Relaxed structures: Pm-3m RuAl(110) on F-43m CdS(110)

2 cells of RuAl(110) on 1 of CdS(110), with [1-10] along [1-10]; the film is strained by −1.6% and −1.6% in the plane and +1.3% along its normal. The learned potential PET-MAD placed the film on the substrate, for up to three pairs of terminations. DFT then relaxed up to 6 Å on each side of the interface, with the rest of the substrate held and the rest of the film rigid, and the same atoms of each slab alone.

The strained slab of Pm-3m RuAl(110) alone (12 Al and 12 Ru atoms), relaxed in r2SCAN+rVV10:
24
Lattice="4.1451 0 0 0 5.862 0 0 0 24" pbc="T T F"
Ru 2.811 0.813 6.699
Al 0.738 2.278 6.715
Ru 2.811 3.744 6.699
Al 0.738 5.21 6.715
Ru 0.738 0.813 8.825
Al 2.811 2.278 8.815
Ru 0.738 3.744 8.825
Al 2.811 5.209 8.815
Ru 2.81 0.813 10.931
Al 0.738 2.278 10.939
Ru 2.81 3.744 10.931
Al 0.738 5.209 10.939
Ru 0.737 0.813 13.068
Al 2.808 2.278 13.054
Ru 0.737 3.744 13.068
Al 2.808 5.209 13.054
Ru 2.809 0.812 15.165
Al 0.737 2.278 15.192
Ru 2.809 3.743 15.165
Al 0.737 5.209 15.192
Ru 0.736 0.814 17.296
Al 2.809 2.279 17.266
Ru 0.736 3.745 17.296
Al 2.809 5.21 17.266
